Relaxed structures: P63/mcm Ti5Si3(10-10) on Fm-3m VN(100)

2 cells of Ti5Si3(10-10) on 9 of VN(100), with [1-21-3] along [011]; the film is strained by +3.6% and −3.9% in the plane and +0.7% along its normal. The learned potential PET-MAD placed the film on the substrate, for up to three pairs of terminations. DFT then relaxed up to 6 Å on each side of the interface, with the rest of the substrate held and the rest of the film rigid, and the same atoms of each slab alone.

The interface (54 N, 24 Si, 40 Ti and 54 V atoms), relaxed in r2SCAN+rVV10:
172
Lattice="-8.6962 0 0 -2.8987 -8.6962 0 0 0 38.4" pbc="T T F"
N -11.59 -8.693 7.479
N -8.692 -8.693 7.479
N -5.793 -8.693 7.479
N -8.692 -5.794 7.479
N -5.793 -5.794 7.479
N -2.894 -5.794 7.479
N -8.692 -2.896 7.479
N -5.793 -2.896 7.479
N -2.894 -2.896 7.479
V -10.145 -7.246 7.727
V -7.246 -7.246 7.727
V -4.348 -7.246 7.727
V -7.246 -4.347 7.727
V -4.348 -4.347 7.727
V -1.449 -4.347 7.727
V -7.246 -1.448 7.727
V -4.348 -1.448 7.727
V -1.449 -1.448 7.727
V -8.694 -5.801 9.529
V -5.795 -5.801 9.529
V -2.897 -5.801 9.529
V -8.694 -2.903 9.529
V -5.795 -2.903 9.529
V -2.897 -2.903 9.529
V -8.694 -0.004 9.529
V -5.795 -0.004 9.529
V -2.897 -0.004 9.529
N -10.142 -7.249 9.64
N -7.243 -7.249 9.64
N -4.344 -7.249 9.64
N -10.142 -4.351 9.64
N -7.243 -4.351 9.64
N -4.344 -4.351 9.64
N -7.243 -1.452 9.64
N -4.344 -1.452 9.64
N -1.445 -1.452 9.64
V -10.146 -7.247 11.675
V -7.247 -7.247 11.675
V -4.348 -7.247 11.675
N -8.696 -5.798 11.675
N -5.798 -5.798 11.675
N -2.899 -5.798 11.675
V -7.247 -4.348 11.675
V -4.348 -4.348 11.675
V -1.449 -4.348 11.675
N -8.696 -2.899 11.675
N -5.798 -2.899 11.675
N -2.899 -2.899 11.675
V -7.247 -1.449 11.675
V -4.348 -1.449 11.675
V -1.449 -1.449 11.675
N -5.798 0 11.675
N -2.899 0 11.675
N 0 0 11.675
V -5.889 -5.972 13.609
V -8.607 -5.836 13.638
V -5.691 -3.029 13.646
V -2.937 -2.997 13.631
V -8.681 -2.813 13.65
V -8.642 -0.058 13.623
V -6.025 -0.045 13.616
V -5.853 -8.572 13.671
N -4.314 -7.25 13.731
V -2.874 -5.616 13.652
N -7.232 -4.387 13.748
N -4.395 -4.433 13.749
N -10.067 -4.325 13.748
N -4.36 -1.478 13.713
N -1.493 -1.457 13.722
N -7.347 -7.332 13.753
N -10.185 -7.203 13.76
N -7.235 -1.533 13.774
N -8.691 -8.686 15.693
N -2.89 -5.807 15.731
N -5.788 -2.9 15.736
N -2.868 -0.006 15.677
N -0.027 -0.041 15.695
V -4.327 -7.232 15.837
N -8.732 -5.805 15.818
N -5.809 -5.824 15.775
N -8.649 -2.925 15.804
N -2.939 -2.919 15.765
V -1.435 -1.557 15.82
V -4.348 -1.421 15.799
V -10.159 -7.293 15.878
V -7.255 -7.223 15.876
V -7.238 -4.359 15.907
V -4.381 -4.4 15.885
V -1.447 -4.326 15.882
V -7.231 -1.423 15.899
V -2.867 -8.603 17.638
V -2.947 -0.087 17.584
V -2.785 -5.738 17.685
V -5.956 -2.999 17.689
V -2.965 -2.655 17.747
V -5.787 -0.128 17.652
V -5.681 -6.034 17.787
V -8.94 -5.883 17.81
V -8.448 -2.849 17.804
N -1.383 -1.415 17.847
N -7.281 -7.317 17.876
N -7.258 -4.555 17.865
N -4.357 -4.363 17.879
N -1.451 -4.195 17.852
N -4.274 -7.342 18.014
N -4.462 -1.459 17.967
N -10.209 -7.339 18.11
N -7.174 -1.371 18.109
Ti -1.45 -0.632 19.726
Ti -7.26 -7.956 19.767
Ti -7.254 -4.699 19.804
Ti -1.437 -3.975 19.792
Ti -4.34 -4.328 19.861
Ti -10.135 -8.682 20.013
Ti -2.967 -6.677 20.061
Ti -5.735 -2.002 20.052
Si -5.441 -6.54 20.702
Si -9.111 -6.252 20.675
Si -8.291 -2.398 20.666
Si -3.248 -2.093 20.677
Si -3.226 -8.518 21.967
Si -2.578 -4.533 21.977
Si -6.102 -4.134 21.979
Si -5.45 -0.164 21.976
Ti -5.787 -8.67 22.287
Ti -8.691 -4.326 22.411
Ti -7.251 -6.485 22.465
Ti -1.443 -2.173 22.454
Ti -10.18 -7.002 22.947
Ti -7.205 -1.667 22.938
Ti -4.305 -6.025 22.972
Ti -4.374 -2.632 22.957
Ti -8.076 -8.635 24.527
Si -5.857 -7.224 24.538
Ti -6.418 -4.37 24.524
Ti -2.27 -4.286 24.523
Si -2.829 -1.435 24.535
Ti -0.612 -0.022 24.524
Si -8.629 -5.822 24.553
Si -8.76 -2.831 24.551
Ti -10.146 -7.005 26.178
Ti -4.338 -5.997 26.172
Ti -4.348 -2.657 26.178
Ti -7.237 -1.649 26.172
Ti -5.794 -8.676 26.685
Ti -7.244 -6.501 26.66
Ti -8.692 -4.328 26.685
Ti -1.446 -2.153 26.66
Si -3.299 -8.443 27.08
Si -2.492 -4.561 27.079
Si -6.198 -4.095 27.08
Si -5.391 -0.213 27.079
Si -5.398 -6.745 28.455
Si -9.086 -6.259 28.459
Si -8.296 -2.397 28.455
Si -3.288 -1.911 28.459
Ti -10.143 -8.677 28.834
Ti -4.345 -4.329 28.834
Ti -2.894 -6.502 28.91
Ti -5.792 -2.154 28.91
Ti -7.262 -8.147 29.402
Ti -7.221 -4.857 29.403
Ti -1.464 -3.799 29.402
Ti -1.423 -0.509 29.403
Ti -9.444 -6.487 30.896
Ti -5.047 -6.51 30.893
Ti -7.946 -2.162 30.893
Ti -3.646 -2.139 30.896
Si -2.732 -8.138 31.035
Si -3.059 -4.856 31.037
Si -5.63 -3.79 31.035
Si -5.958 -0.508 31.037

The strained slab of P63/mcm Ti5Si3(10-10) alone (24 Si and 40 Ti atoms), relaxed in r2SCAN+rVV10:
64
Lattice="-8.6962 0 0 -2.8987 -8.6962 0 0 0 25.6" pbc="T T F"
Ti -7.329 -8.18 7.229
Ti -7.135 -4.719 7.229
Ti -1.531 -3.832 7.229
Ti -1.338 -0.371 7.229
Ti -10.129 -8.625 7.636
Ti -4.331 -4.277 7.636
Ti -2.883 -6.451 7.697
Si -8.291 -2.343 7.75
Ti -5.782 -2.104 7.696
Si -5.392 -6.691 7.75
Si -9.071 -6.209 7.752
Si -3.273 -1.861 7.753
Si -3.237 -8.404 9.44
Si -2.527 -4.5 9.44
Si -6.135 -4.056 9.44
Si -5.426 -0.152 9.44
Ti -5.781 -8.625 9.676
Ti -7.231 -6.452 9.696
Ti -8.68 -4.277 9.675
Ti -1.433 -2.103 9.697
Ti -4.346 -5.981 10.25
Ti -7.244 -1.633 10.25
Ti -10.115 -6.923 10.251
Ti -4.318 -2.575 10.252
Ti -3.53 -8.655 11.913
Ti -8.031 -8.595 11.913
Si -5.876 -7.119 11.879
Si -8.585 -5.782 11.879
Ti -6.429 -4.307 11.913
Ti -2.234 -4.247 11.913
Si -8.774 -2.771 11.879
Si -2.788 -1.434 11.879
Ti -10.132 -6.954 13.529
Ti -4.325 -5.946 13.524
Ti -4.335 -2.606 13.529
Ti -7.224 -1.598 13.524
Ti -5.78 -8.625 14.037
Ti -7.231 -6.45 14.011
Ti -8.679 -4.277 14.037
Ti -1.433 -2.102 14.011
Si -3.286 -8.392 14.431
Si -2.479 -4.51 14.431
Si -6.184 -4.044 14.431
Si -5.377 -0.162 14.431
Si -5.385 -6.694 15.806
Si -9.072 -6.208 15.81
Si -8.283 -2.345 15.806
Si -3.275 -1.86 15.81
Ti -10.13 -8.626 16.186
Ti -4.332 -4.278 16.186
Ti -2.88 -6.451 16.261
Ti -5.779 -2.103 16.261
Ti -7.249 -8.096 16.754
Ti -7.208 -4.806 16.754
Ti -1.451 -3.748 16.754
Ti -1.41 -0.458 16.754
Ti -5.034 -6.459 18.244
Ti -9.43 -6.436 18.248
Ti -7.933 -2.111 18.244
Ti -3.633 -2.087 18.248
Si -2.719 -8.087 18.387
Si -3.046 -4.805 18.388
Si -5.617 -3.739 18.387
Si -5.945 -0.457 18.388

The interface (54 N, 24 Si, 40 Ti and 54 V atoms), relaxed in r2SCAN+rVV10:
172
Lattice="-8.6962 0 0 -2.8987 -8.6962 0 0 0 38.4" pbc="T T F"
N -11.59 -8.693 7.466
N -8.692 -8.693 7.466
N -5.793 -8.693 7.466
N -8.692 -5.794 7.466
N -5.793 -5.794 7.466
N -2.894 -5.794 7.466
N -8.692 -2.896 7.466
N -5.793 -2.896 7.466
N -2.894 -2.896 7.466
V -10.145 -7.246 7.715
V -7.246 -7.246 7.715
V -4.348 -7.246 7.715
V -7.246 -4.347 7.715
V -4.348 -4.347 7.715
V -1.449 -4.347 7.715
V -7.246 -1.448 7.715
V -4.348 -1.448 7.715
V -1.449 -1.448 7.715
V -8.694 -5.801 9.516
V -5.795 -5.801 9.516
V -2.897 -5.801 9.516
V -8.694 -2.903 9.516
V -5.795 -2.903 9.516
V -2.897 -2.903 9.516
V -8.694 -0.004 9.516
V -5.795 -0.004 9.516
V -2.897 -0.004 9.516
N -10.142 -7.249 9.627
N -7.243 -7.249 9.627
N -4.344 -7.249 9.627
N -10.142 -4.351 9.627
N -7.243 -4.351 9.627
N -4.344 -4.351 9.627
N -7.243 -1.452 9.627
N -4.344 -1.452 9.627
N -1.445 -1.452 9.627
V -10.146 -7.247 11.662
V -7.247 -7.247 11.662
V -4.348 -7.247 11.662
N -8.696 -5.798 11.662
N -5.798 -5.798 11.662
N -2.899 -5.798 11.662
V -7.247 -4.348 11.662
V -4.348 -4.348 11.662
V -1.449 -4.348 11.662
N -8.696 -2.899 11.662
N -5.798 -2.899 11.662
N -2.899 -2.899 11.662
V -7.247 -1.449 11.662
V -4.348 -1.449 11.662
V -1.449 -1.449 11.662
N -5.798 0 11.662
N -2.899 0 11.662
N 0 0 11.662
V -8.801 -8.663 13.612
V -11.396 -8.629 13.649
N -4.366 -7.265 13.629
V -8.658 -5.879 13.604
V -5.799 -5.727 13.645
V -5.818 -3.125 13.645
V -8.836 -2.842 13.616
V -2.81 -2.812 13.629
V -2.945 -0.15 13.633
N -7.224 -7.278 13.725
V -2.974 -5.765 13.693
N -7.341 -4.371 13.732
N -1.451 -4.352 13.734
N -4.29 -4.332 13.748
N -7.225 -1.502 13.722
N -4.414 -1.476 13.714
N -1.41 -1.356 13.721
N -10.137 -7.157 13.774
V -4.29 -7.061 15.581
N -11.568 -8.657 15.682
N -5.813 -8.645 15.7
N -5.857 -5.812 15.749
N -8.743 -2.856 15.673
N -5.749 -2.937 15.681
N -2.889 -2.907 15.729
N -8.753 -8.684 15.781
N -8.625 -5.802 15.821
N -2.799 -5.773 15.814
V -7.284 -4.304 15.84
V -7.228 -1.474 15.808
V -4.39 -1.394 15.802
V -1.497 -1.367 15.816
V -4.341 -4.455 15.883
V -10.039 -4.387 15.908
V -7.3 -7.327 15.969
V -10.051 -7.137 16.016
N -4.364 -7.311 17.521
V -8.496 -2.922 17.593
V -5.91 -2.803 17.6
V -0.183 -0.041 17.637
V -2.874 -2.685 17.657
V -2.827 -0.182 17.678
V -5.529 -5.789 17.763
N -1.35 -1.562 17.839
V -5.736 -0.16 17.794
N -7.19 -7.316 17.936
V -8.776 -5.82 17.857
V -3.07 -5.76 17.875
N -10.098 -4.268 17.931
N -4.343 -4.16 17.887
N -4.371 -1.52 17.932
N -10.211 -7.292 17.979
N -7.187 -4.422 17.97
N -7.296 -1.401 17.973
Si -7.221 -4.716 19.781
Ti -9.862 -3.654 19.827
Ti -4.629 -3.524 19.826
Si -7.303 -1.7 19.793
Ti -10.629 -7.484 19.904
Ti -6.798 -7.453 19.869
Si -1.435 -0.115 19.924
Si -4.352 -6.265 20.003
Ti -8.718 -5.893 21.464
Ti -2.876 -1.565 21.483
Ti -5.805 -0.532 21.473
Ti -2.916 -4.922 21.585
Ti -5.813 -5.369 21.913
Ti -7.255 -3.23 21.877
Ti -8.731 -1.077 21.868
Ti -4.34 -7.552 22.161
Si -6.878 -7.785 22.41
Si -10.507 -7.41 22.45
Si -9.752 -3.457 22.418
Si -4.75 -2.984 22.378
Si -4.024 -5.571 23.841
Si -7.65 -5.174 23.777
Si -6.892 -1.253 23.763
Si -1.821 -0.879 23.8
Ti -8.694 -7.575 24.243
Ti -10.179 -5.42 24.184
Ti -2.914 -3.231 24.221
Ti -4.354 -1.051 24.167
Ti -2.935 -8.069 24.734
Ti -5.806 -7.087 24.726
Ti -5.824 -3.7 24.69
Ti -8.694 -2.74 24.706
Si -7.353 -8.254 26.339
Si -10.066 -6.906 26.34
Ti -7.887 -5.415 26.34
Ti -3.731 -5.399 26.34
Si -1.556 -3.905 26.339
Si -4.269 -2.558 26.34
Ti -6.63 -1.051 26.34
Ti -2.09 -1.067 26.34
Ti -2.912 -8.064 27.942
Ti -5.806 -7.105 27.943
Ti -5.811 -3.716 27.942
Ti -8.705 -2.757 27.943
Ti -8.71 -7.585 28.48
Ti -10.156 -5.409 28.544
Ti -2.912 -3.236 28.48
Ti -4.359 -1.06 28.544
Si -4.001 -5.627 28.828
Si -7.616 -5.194 28.828
Si -6.9 -1.279 28.828
Si -1.818 -0.846 28.828
Si -6.894 -7.786 30.377
Si -10.524 -7.377 30.376
Si -9.792 -3.438 30.377
Si -4.727 -3.029 30.376
Ti -4.36 -7.585 30.554
Ti -7.259 -3.237 30.554
Ti -5.809 -5.408 30.653
Ti -8.707 -1.06 30.653
Ti -8.661 -5.827 31.037
Ti -2.961 -4.987 31.038
Ti -2.864 -1.479 31.037
Ti -5.86 -0.639 31.038

The strained slab of P63/mcm Ti5Si3(10-10) alone (24 Si and 40 Ti atoms), relaxed in r2SCAN+rVV10:
64
Lattice="-8.6962 0 0 -2.8987 -8.6962 0 0 0 25.6" pbc="T T F"
Si -4.542 -5.935 7.172
Si -7.077 -4.857 7.172
Si -7.441 -1.587 7.172
Si -1.279 -0.509 7.172
Ti -6.525 -7.604 7.33
Ti -10.892 -7.536 7.329
Ti -9.424 -3.256 7.33
Ti -5.095 -3.188 7.329
Ti -8.69 -5.92 8.814
Ti -2.928 -4.873 8.814
Ti -2.893 -1.572 8.814
Ti -5.826 -0.525 8.814
Ti -4.36 -7.571 9.312
Ti -7.259 -3.223 9.312
Ti -5.809 -5.396 9.37
Ti -8.708 -1.048 9.37
Si -6.868 -7.815 9.77
Si -10.548 -7.326 9.769
Si -9.767 -3.466 9.77
Si -4.751 -2.978 9.769
Si -3.961 -5.636 11.15
Si -6.86 -1.288 11.15
Si -7.657 -5.157 11.15
Si -1.86 -0.809 11.15
Ti -10.157 -5.396 11.545
Ti -4.36 -1.048 11.545
Ti -8.708 -7.57 11.567
Ti -2.911 -3.222 11.567
Ti -2.91 -8.075 12.068
Ti -5.809 -7.066 12.069
Ti -5.809 -3.727 12.068
Ti -8.707 -2.718 12.069
Si -7.352 -8.243 13.692
Si -10.066 -6.896 13.693
Ti -7.886 -5.405 13.694
Ti -3.731 -5.388 13.693
Si -1.555 -3.895 13.692
Si -4.268 -2.547 13.693
Ti -2.089 -1.056 13.694
Ti -6.63 -1.04 13.693
Ti -2.912 -8.054 15.296
Ti -5.805 -7.094 15.296
Ti -5.81 -3.706 15.296
Ti -8.704 -2.746 15.296
Ti -8.709 -7.574 15.834
Ti -2.912 -3.226 15.834
Ti -10.156 -5.398 15.898
Ti -4.358 -1.05 15.898
Si -4 -5.616 16.181
Si -7.615 -5.184 16.181
Si -6.899 -1.268 16.181
Si -1.818 -0.836 16.181
Si -6.893 -7.776 17.731
Si -10.524 -7.367 17.729
Si -9.792 -3.428 17.731
Si -4.726 -3.019 17.729
Ti -4.359 -7.574 17.907
Ti -7.258 -3.226 17.907
Ti -5.808 -5.397 18.006
Ti -8.707 -1.049 18.006
Ti -8.66 -5.817 18.39
Ti -2.961 -4.977 18.391
Ti -2.863 -1.468 18.39
Ti -5.859 -0.629 18.391

The interface (54 N, 24 Si, 40 Ti and 54 V atoms), relaxed in r2SCAN+rVV10:
172
Lattice="-8.6962 0 0 -2.8987 -8.6962 0 0 0 38.4" pbc="T T F"
N -11.59 -8.693 7.313
N -8.692 -8.693 7.313
N -5.793 -8.693 7.313
N -8.692 -5.794 7.313
N -5.793 -5.794 7.313
N -2.894 -5.794 7.313
N -8.692 -2.896 7.313
N -5.793 -2.896 7.313
N -2.894 -2.896 7.313
V -10.145 -7.246 7.562
V -7.246 -7.246 7.562
V -4.348 -7.246 7.562
V -7.246 -4.347 7.562
V -4.348 -4.347 7.562
V -1.449 -4.347 7.562
V -7.246 -1.448 7.562
V -4.348 -1.448 7.562
V -1.449 -1.448 7.562
V -8.694 -5.801 9.364
V -5.795 -5.801 9.364
V -2.897 -5.801 9.364
V -8.694 -2.903 9.364
V -5.795 -2.903 9.364
V -2.897 -2.903 9.364
V -8.694 -0.004 9.364
V -5.795 -0.004 9.364
V -2.897 -0.004 9.364
N -10.142 -7.249 9.475
N -7.243 -7.249 9.475
N -4.344 -7.249 9.475
N -10.142 -4.351 9.475
N -7.243 -4.351 9.475
N -4.344 -4.351 9.475
N -7.243 -1.452 9.475
N -4.344 -1.452 9.475
N -1.445 -1.452 9.475
V -10.146 -7.247 11.51
V -7.247 -7.247 11.51
V -4.348 -7.247 11.51
N -8.696 -5.798 11.51
N -5.798 -5.798 11.51
N -2.899 -5.798 11.51
V -7.247 -4.348 11.51
V -4.348 -4.348 11.51
V -1.449 -4.348 11.51
N -8.696 -2.899 11.51
N -5.798 -2.899 11.51
N -2.899 -2.899 11.51
V -7.247 -1.449 11.51
V -4.348 -1.449 11.51
V -1.449 -1.449 11.51
N -5.798 0 11.51
N -2.899 0 11.51
N 0 0 11.51
V -2.88 -8.537 13.501
N -10.043 -7.228 13.513
N -4.434 -7.246 13.519
V -8.519 -5.793 13.467
V -5.784 -5.683 13.514
N -10.125 -4.426 13.549
N -4.257 -4.353 13.48
V -5.82 -3.03 13.513
V -8.84 -2.856 13.501
V -2.699 -2.873 13.479
N -1.442 -1.325 13.548
V -5.707 -0.031 13.462
V -3.102 -0.02 13.503
N -7.215 -7.214 13.612
V -2.893 -5.937 13.589
N -7.279 -4.313 13.617
N -4.366 -1.541 13.577
N -7.241 -1.443 13.551
N -5.765 -8.684 15.538
N -2.914 -8.694 15.528
N -8.73 -8.646 15.543
V -10.256 -7.165 15.52
V -4.317 -7.134 15.518
V -4.331 -4.459 15.487
N -2.932 -2.893 15.484
N -8.665 -5.801 15.643
N -5.866 -5.811 15.586
N -2.859 -5.742 15.619
V -10.084 -4.265 15.599
N -8.623 -2.882 15.555
N -5.76 -2.929 15.584
V -1.443 -1.52 15.609
V -7.176 -1.449 15.681
V -4.38 -1.383 15.703
V -7.263 -7.335 15.845
V -7.234 -4.336 15.868
V -2.874 -8.53 17.519
N -10.17 -7.219 17.542
N -4.265 -4.369 17.497
V -2.826 -2.975 17.461
V -8.613 -2.793 17.54
V -2.896 -0.206 17.491
V -5.633 -0.142 17.502
N -4.436 -7.216 17.609
V -8.941 -5.805 17.637
V -5.651 -5.627 17.569
N -1.485 -4.387 17.613
V -5.873 -2.917 17.62
N -1.357 -1.447 17.673
N -4.281 -1.577 17.799
N -7.197 -1.347 17.773
N -7.143 -7.313 18.049
N -7.355 -4.432 18.014
V -2.953 -5.878 18.158
Ti -5.362 -7.604 19.634
Si -8.212 -7.95 19.725
Ti -1.236 -1.39 19.712
Si -2.237 -3.809 19.761
Ti -7.072 -1.132 19.811
Si -2.844 -7.714 19.875
Ti -6.992 -5.722 19.856
Ti -8.307 -3.666 19.932
Ti -4.05 -1.665 19.86
Si -5.667 -3.501 19.962
Ti -3.932 -5.351 20.648
Ti -9.863 -6.136 20.709
Si -8.446 -1.969 21.994
Si -2.592 -0.709 21.96
Si -5.664 -6.386 22.122
Ti -7.78 -7.894 22.167
Ti -3.297 -7.949 22.239
Si -8.216 -5.055 22.168
Ti -1.929 -3.476 22.192
Ti -6.147 -3.501 22.276
Ti -9.854 -6.177 23.776
Ti -4.053 -5.223 23.772
Ti -4.045 -1.85 23.768
Ti -6.965 -0.842 23.778
Ti -1.162 -1.347 24.186
Ti -5.511 -7.902 24.26
Ti -6.94 -5.701 24.293
Ti -8.391 -3.498 24.277
Si -8.013 -8.086 24.697
Si -2.988 -7.653 24.697
Si -2.215 -3.738 24.697
Si -5.887 -3.305 24.697
Si -5.112 -5.911 26.092
Si -8.785 -5.477 26.095
Si -8.011 -1.563 26.092
Si -2.988 -1.129 26.095
Ti -9.848 -7.868 26.506
Ti -2.602 -5.695 26.467
Ti -4.051 -3.52 26.506
Ti -5.501 -1.346 26.467
Ti -4.061 -8.365 26.995
Ti -6.936 -7.372 26.995
Ti -6.96 -4.017 26.995
Ti -1.139 -3.024 26.995
Si -8.483 -8.518 28.628
Si -2.519 -7.218 28.627
Ti -9.003 -5.715 28.597
Ti -4.896 -5.676 28.596
Si -2.685 -4.17 28.628
Si -5.417 -2.87 28.627
Ti -3.205 -1.367 28.597
Ti -7.795 -1.327 28.596
Ti -4.055 -8.351 30.291
Ti -6.954 -7.375 30.294
Ti -6.954 -4.002 30.291
Ti -1.156 -3.027 30.294
Ti -2.608 -5.696 30.735
Ti -5.507 -1.347 30.735
Ti -9.849 -7.865 30.756
Ti -4.051 -3.517 30.756
Si -5.113 -5.86 31.157
Si -8.802 -5.513 31.158
Si -8.012 -1.512 31.157
Si -3.004 -1.165 31.158

The strained slab of P63/mcm Ti5Si3(10-10) alone (24 Si and 40 Ti atoms), relaxed in r2SCAN+rVV10:
64
Lattice="-8.6962 0 0 -2.8987 -8.6962 0 0 0 25.6" pbc="T T F"
Si -7.98 -8.139 7.02
Si -2.96 -7.748 7.02
Si -2.182 -3.791 7.02
Si -5.857 -3.4 7.021
Ti -6.919 -5.77 7.389
Ti -8.368 -3.596 7.45
Ti -1.122 -1.422 7.389
Ti -5.47 -7.943 7.45
Ti -9.821 -6.266 7.906
Ti -4.018 -5.272 7.906
Ti -4.022 -1.918 7.906
Ti -6.916 -0.925 7.904
Si -5.56 -6.4 9.543
Si -8.278 -5.139 9.544
Si -8.458 -2.052 9.543
Si -2.481 -0.79 9.544
Ti -3.197 -7.965 9.585
Ti -7.741 -7.923 9.584
Ti -6.096 -3.616 9.585
Ti -1.943 -3.574 9.585
Ti -9.822 -6.265 11.202
Ti -4.013 -5.273 11.201
Ti -4.025 -1.918 11.202
Ti -6.912 -0.925 11.201
Ti -5.469 -7.943 11.697
Ti -6.918 -5.769 11.68
Ti -8.367 -3.595 11.696
Ti -1.121 -1.421 11.68
Si -7.981 -8.16 12.104
Si -2.956 -7.727 12.104
Si -2.184 -3.812 12.104
Si -5.855 -3.379 12.104
Si -5.081 -5.985 13.499
Si -8.754 -5.551 13.502
Si -7.98 -1.637 13.499
Si -2.956 -1.203 13.502
Ti -9.816 -7.942 13.913
Ti -2.571 -5.769 13.874
Ti -4.019 -3.594 13.913
Ti -5.47 -1.42 13.874
Ti -4.029 -8.439 14.402
Ti -6.905 -7.446 14.403
Ti -6.928 -4.091 14.402
Ti -1.107 -3.098 14.403
Si -8.451 -8.592 16.035
Si -2.487 -7.292 16.034
Ti -8.971 -5.789 16.004
Ti -4.865 -5.75 16.003
Si -2.654 -4.244 16.035
Si -5.386 -2.944 16.034
Ti -7.764 -1.401 16.003
Ti -3.174 -1.441 16.004
Ti -4.023 -8.425 17.698
Ti -6.922 -7.449 17.701
Ti -6.922 -4.076 17.698
Ti -1.125 -3.101 17.701
Ti -2.577 -5.769 18.142
Ti -5.476 -1.421 18.142
Ti -9.817 -7.939 18.163
Ti -4.02 -3.591 18.163
Si -5.082 -5.934 18.564
Si -8.77 -5.587 18.565
Si -7.98 -1.586 18.564
Si -2.972 -1.239 18.565
